Relaxed structures from a DFT study of CH3CHC(O)CHCHCHCH adsorbed on Rh(111)

They can include metastable forms and reference structures, such as a clean host or a free molecule. Learned potentials proposed many of the starting structures, and made any amorphous part.

A slab (C7H8ORh64), relaxed in rev-vdW-DF2 with the first 32 atoms held:
80
Lattice="10.7803 0 0 -5.3901 9.336 0 0 0 25" pbc="T T F"
Rh 0 1.556 6
Rh 2.695 1.556 6
Rh 5.39 1.556 6
Rh 8.085 1.556 6
Rh -1.347 3.89 6
Rh 1.347 3.89 6
Rh 4.043 3.89 6
Rh 6.738 3.89 6
Rh -2.695 6.224 6
Rh 0 6.224 6
Rh 2.695 6.224 6
Rh 5.39 6.224 6
Rh -4.043 8.558 6
Rh -1.348 8.558 6
Rh 1.348 8.558 6
Rh 4.043 8.558 6
Rh 1.347 0.778 8.2
Rh 4.043 0.778 8.2
Rh 6.738 0.778 8.2
Rh 9.433 0.778 8.2
Rh 0 3.112 8.2
Rh 2.695 3.112 8.2
Rh 5.39 3.112 8.2
Rh 8.085 3.112 8.2
Rh -1.347 5.446 8.2
Rh 1.347 5.446 8.2
Rh 4.043 5.446 8.2
Rh 6.738 5.446 8.2
Rh -2.695 7.78 8.2
Rh 0 7.78 8.2
Rh 2.695 7.78 8.2
Rh 5.39 7.78 8.2
Rh -0.004 0.006 10.362
Rh 2.695 0.005 10.353
Rh 5.384 0.031 10.385
Rh 8.078 0.017 10.357
Rh 1.345 2.34 10.357
Rh 4.049 2.346 10.387
Rh 9.418 2.344 10.362
Rh 6.727 2.354 10.39
Rh -0.014 4.668 10.361
Rh 2.7 4.663 10.387
Rh 5.377 4.663 10.384
Rh 8.076 4.665 10.376
Rh -4.036 6.992 10.378
Rh -1.359 7.006 10.367
Rh 1.326 7.004 10.375
Rh 4.05 7.001 10.363
Rh 2.653 1.548 12.51
Rh 8.111 1.546 12.513
Rh -0.016 1.575 12.529
Rh 1.35 3.882 12.524
Rh 0.03 6.244 12.548
Rh 2.678 6.252 12.522
Rh 5.346 6.27 12.521
Rh -4.059 8.58 12.523
Rh -1.36 8.579 12.51
Rh 1.357 8.562 12.524
Rh 4.036 8.572 12.524
Rh -1.321 3.887 12.628
Rh 4.006 3.901 12.601
Rh 6.737 3.894 12.591
Rh -2.698 6.273 12.629
Rh 5.379 1.517 12.688
C -1.52 5.206 14.128
O 4.255 3.631 14.644
C 6.768 4.91 14.623
H -0.605 5.597 14.634
C 5.319 2.859 14.693
C 6.653 3.487 14.666
C -2.762 5.654 14.691
C 5.21 1.43 14.853
H 5.859 5.476 14.875
H 3.046 1.355 15.039
H 7.507 2.88 14.984
H 6.134 0.938 15.182
H -1.525 9.104 15.189
C 3.947 0.844 15.422
H -2.749 6.507 15.382
H 3.94 0.951 16.524

A slab (C7H8ORh64), relaxed in rev-vdW-DF2 with the first 32 atoms held:
80
Lattice="10.7803 0 0 -5.3901 9.336 0 0 0 25" pbc="T T F"
Rh 0 1.556 6
Rh 2.695 1.556 6
Rh 5.39 1.556 6
Rh 8.085 1.556 6
Rh -1.347 3.89 6
Rh 1.347 3.89 6
Rh 4.043 3.89 6
Rh 6.738 3.89 6
Rh -2.695 6.224 6
Rh 0 6.224 6
Rh 2.695 6.224 6
Rh 5.39 6.224 6
Rh -4.043 8.558 6
Rh -1.348 8.558 6
Rh 1.348 8.558 6
Rh 4.043 8.558 6
Rh 1.347 0.778 8.2
Rh 4.043 0.778 8.2
Rh 6.738 0.778 8.2
Rh 9.433 0.778 8.2
Rh 0 3.112 8.2
Rh 2.695 3.112 8.2
Rh 5.39 3.112 8.2
Rh 8.085 3.112 8.2
Rh -1.347 5.446 8.2
Rh 1.347 5.446 8.2
Rh 4.043 5.446 8.2
Rh 6.738 5.446 8.2
Rh -2.695 7.78 8.2
Rh 0 7.78 8.2
Rh 2.695 7.78 8.2
Rh 5.39 7.78 8.2
Rh 0.002 0.001 10.38
Rh 2.683 0.017 10.399
Rh 5.394 0.003 10.368
Rh 8.086 0 10.368
Rh 1.344 2.333 10.384
Rh 4.032 2.323 10.398
Rh 6.732 2.333 10.361
Rh 9.433 2.325 10.392
Rh -0.003 4.67 10.363
Rh 2.689 4.678 10.361
Rh 5.38 4.675 10.36
Rh 8.08 4.667 10.357
Rh -4.047 7.021 10.376
Rh -1.354 7.018 10.362
Rh 1.346 7.012 10.362
Rh 4.037 7.023 10.362
Rh 5.348 1.593 12.54
Rh -1.361 3.929 12.524
Rh 1.34 3.943 12.523
Rh 4.024 3.918 12.527
Rh 6.716 3.931 12.52
Rh -2.687 6.21 12.516
Rh 5.373 6.221 12.517
Rh 0.003 6.251 12.527
Rh 2.69 6.251 12.522
Rh -1.346 8.547 12.528
Rh -0.012 1.594 12.56
Rh 8.051 1.609 12.609
Rh -4.023 8.52 12.571
Rh 1.338 8.556 12.633
Rh 4.043 8.575 12.604
Rh 2.691 1.59 12.686
C 6.944 0.508 14.147
C 9.47 0.262 14.534
C -0.143 1.153 14.629
O -4.015 8.649 14.635
C 1.211 0.611 14.673
H 6.041 0.893 14.661
C 8.188 0.973 14.666
C 2.367 1.493 14.818
H 4.167 8.58 14.964
H -0.294 2.132 15.103
H 2.08 2.516 15.101
H -1.501 9.324 15.22
H 8.167 1.823 15.367
C 3.536 0.957 15.609
H 4.365 1.678 15.601
H 3.24 0.797 16.663

A slab (C7H8ORh64), relaxed in rev-vdW-DF2 with the first 32 atoms held:
80
Lattice="10.7803 0 0 -5.3901 9.336 0 0 0 25" pbc="T T F"
Rh 0 1.556 6
Rh 2.695 1.556 6
Rh 5.39 1.556 6
Rh 8.085 1.556 6
Rh -1.347 3.89 6
Rh 1.347 3.89 6
Rh 4.043 3.89 6
Rh 6.738 3.89 6
Rh -2.695 6.224 6
Rh 0 6.224 6
Rh 2.695 6.224 6
Rh 5.39 6.224 6
Rh -4.043 8.558 6
Rh -1.348 8.558 6
Rh 1.348 8.558 6
Rh 4.043 8.558 6
Rh 1.347 0.778 8.2
Rh 4.043 0.778 8.2
Rh 6.738 0.778 8.2
Rh 9.433 0.778 8.2
Rh 0 3.112 8.2
Rh 2.695 3.112 8.2
Rh 5.39 3.112 8.2
Rh 8.085 3.112 8.2
Rh -1.347 5.446 8.2
Rh 1.347 5.446 8.2
Rh 4.043 5.446 8.2
Rh 6.738 5.446 8.2
Rh -2.695 7.78 8.2
Rh 0 7.78 8.2
Rh 2.695 7.78 8.2
Rh 5.39 7.78 8.2
Rh 8.072 0.007 10.388
Rh 10.774 0.005 10.355
Rh 1.343 2.342 10.356
Rh 4.058 2.327 10.364
Rh 6.732 2.341 10.362
Rh 9.419 2.336 10.368
Rh -0.013 4.688 10.399
Rh 2.696 4.674 10.359
Rh 5.394 4.668 10.363
Rh 8.077 4.667 10.37
Rh -4.035 7 10.361
Rh -1.337 7.004 10.401
Rh 1.339 7.015 10.391
Rh 4.035 7.004 10.363
Rh -2.686 9.328 10.376
Rh -0.01 9.33 10.373
Rh 0.034 1.552 12.521
Rh 2.669 1.581 12.514
Rh 5.322 1.581 12.541
Rh -1.319 3.907 12.537
Rh 1.359 3.894 12.526
Rh 4.043 3.898 12.523
Rh -2.727 6.236 12.525
Rh 2.729 6.204 12.526
Rh 5.399 6.209 12.53
Rh 4.08 8.541 12.521
Rh -4.067 8.56 12.521
Rh 8.146 1.544 12.603
Rh 1.379 8.549 12.573
Rh -1.397 8.561 12.578
Rh 6.724 3.895 12.653
Rh 0.02 6.206 12.691
C 7.758 3.056 14.151
C 6.512 0.867 14.454
H 5.487 1.333 14.529
O -1.188 8.537 14.638
C 7.65 1.728 14.682
H 8.499 3.693 14.671
C -0.016 7.955 14.682
C 1.194 8.778 14.676
C 0.084 6.507 14.827
H 1.094 6.183 15.118
H 2.094 8.368 15.148
H -2.013 6.035 15.194
H 8.422 1.373 15.379
H -0.845 4.743 15.635
C -1.013 5.828 15.61
H -1.015 6.191 16.655

A slab (C7H8ORh64), relaxed in rev-vdW-DF2 with the first 32 atoms held:
80
Lattice="10.7803 0 0 -5.3901 9.336 0 0 0 25" pbc="T T F"
Rh 0 1.556 6
Rh 2.695 1.556 6
Rh 5.39 1.556 6
Rh 8.085 1.556 6
Rh -1.347 3.89 6
Rh 1.347 3.89 6
Rh 4.043 3.89 6
Rh 6.738 3.89 6
Rh -2.695 6.224 6
Rh 0 6.224 6
Rh 2.695 6.224 6
Rh 5.39 6.224 6
Rh -4.043 8.558 6
Rh -1.348 8.558 6
Rh 1.348 8.558 6
Rh 4.043 8.558 6
Rh 1.347 0.778 8.2
Rh 4.043 0.778 8.2
Rh 6.738 0.778 8.2
Rh 9.433 0.778 8.2
Rh 0 3.112 8.2
Rh 2.695 3.112 8.2
Rh 5.39 3.112 8.2
Rh 8.085 3.112 8.2
Rh -1.347 5.446 8.2
Rh 1.347 5.446 8.2
Rh 4.043 5.446 8.2
Rh 6.738 5.446 8.2
Rh -2.695 7.78 8.2
Rh 0 7.78 8.2
Rh 2.695 7.78 8.2
Rh 5.39 7.78 8.2
Rh 2.682 0 10.363
Rh 5.395 0.005 10.374
Rh 8.09 0.009 10.377
Rh 10.765 0.005 10.379
Rh 1.337 2.344 10.351
Rh 4.049 2.337 10.358
Rh 6.749 2.339 10.379
Rh 9.425 2.344 10.359
Rh -2.698 4.672 10.376
Rh -0.01 4.681 10.359
Rh 2.697 4.689 10.363
Rh 5.407 4.668 10.392
Rh -1.361 6.997 10.373
Rh 1.345 7.035 10.391
Rh 4.048 7.025 10.382
Rh 6.728 6.998 10.366
Rh 0.025 1.591 12.507
Rh 2.669 1.57 12.521
Rh 5.317 1.557 12.52
Rh 8.12 1.583 12.54
Rh 1.351 3.903 12.533
Rh 4.001 3.902 12.527
Rh 0.017 6.237 12.506
Rh 2.687 6.229 12.522
Rh 5.366 6.238 12.53
Rh -4.048 8.55 12.533
Rh -1.397 8.567 12.521
Rh -1.32 3.934 12.636
Rh -2.692 6.223 12.642
Rh 1.29 8.569 12.592
Rh 6.659 3.865 12.686
Rh 4.046 8.569 12.665
C -2.186 4.937 14.188
O 1.303 9.31 14.546
C 7.904 0.501 14.611
C 8.107 1.939 14.632
C 7.048 2.943 14.698
C 7.339 4.35 14.666
C 3.679 8.933 14.739
H -1.545 5.477 14.907
H 9.102 2.271 14.952
H 9.969 0.14 15.068
H 6.085 2.634 15.119
H 2.595 7.079 15.124
H 6.661 5.005 15.229
H 4.348 7.006 15.455
C 3.458 7.648 15.509
H 3.255 7.869 16.575

A slab (C7H8ORh64), relaxed in rev-vdW-DF2 with the first 32 atoms held:
80
Lattice="10.7803 0 0 -5.3901 9.336 0 0 0 25" pbc="T T F"
Rh 0 1.556 6
Rh 2.695 1.556 6
Rh 5.39 1.556 6
Rh 8.085 1.556 6
Rh -1.347 3.89 6
Rh 1.347 3.89 6
Rh 4.043 3.89 6
Rh 6.738 3.89 6
Rh -2.695 6.224 6
Rh 0 6.224 6
Rh 2.695 6.224 6
Rh 5.39 6.224 6
Rh -4.043 8.558 6
Rh -1.348 8.558 6
Rh 1.348 8.558 6
Rh 4.043 8.558 6
Rh 1.347 0.778 8.2
Rh 4.043 0.778 8.2
Rh 6.738 0.778 8.2
Rh 9.433 0.778 8.2
Rh 0 3.112 8.2
Rh 2.695 3.112 8.2
Rh 5.39 3.112 8.2
Rh 8.085 3.112 8.2
Rh -1.347 5.446 8.2
Rh 1.347 5.446 8.2
Rh 4.043 5.446 8.2
Rh 6.738 5.446 8.2
Rh -2.695 7.78 8.2
Rh 0 7.78 8.2
Rh 2.695 7.78 8.2
Rh 5.39 7.78 8.2
Rh -0.007 0.017 10.373
Rh 2.69 0.012 10.359
Rh 5.392 0.009 10.364
Rh 8.079 0.025 10.383
Rh 1.332 2.345 10.382
Rh 4.048 2.336 10.37
Rh 6.738 2.34 10.371
Rh 9.427 2.33 10.393
Rh -2.681 4.649 10.38
Rh -0.015 4.657 10.387
Rh 2.671 4.657 10.381
Rh 5.387 4.661 10.36
Rh -1.352 7.002 10.367
Rh 1.335 7.009 10.358
Rh 4.031 7.005 10.361
Rh 6.733 6.995 10.357
Rh 2.715 1.562 12.522
Rh 3.995 3.93 12.512
Rh -2.721 6.23 12.525
Rh 2.685 6.246 12.516
Rh 5.375 6.242 12.528
Rh -0.033 6.263 12.527
Rh -4.029 8.532 12.511
Rh 1.335 8.547 12.516
Rh 4.041 8.53 12.521
Rh -1.349 8.588 12.524
Rh 0.058 1.51 12.56
Rh 5.368 1.61 12.623
Rh -1.383 3.881 12.592
Rh 6.692 3.936 12.616
Rh 8.093 1.502 12.68
Rh 1.33 3.959 12.65
C 6.127 2.796 14.171
O 0.4 1.75 14.58
C -1.432 3.276 14.631
C 7.138 1.873 14.664
C 8.55 2.035 14.728
C 0.021 3.01 14.656
C 1.056 4.019 14.793
H 5.346 3.135 14.871
H -0.096 5.88 14.906
H 1.996 3.571 15.145
H -1.802 4.171 15.146
H 6.757 0.988 15.192
H 9.086 1.193 15.179
C 0.743 5.359 15.412
H 1.619 6.022 15.365
H 0.453 5.247 16.474
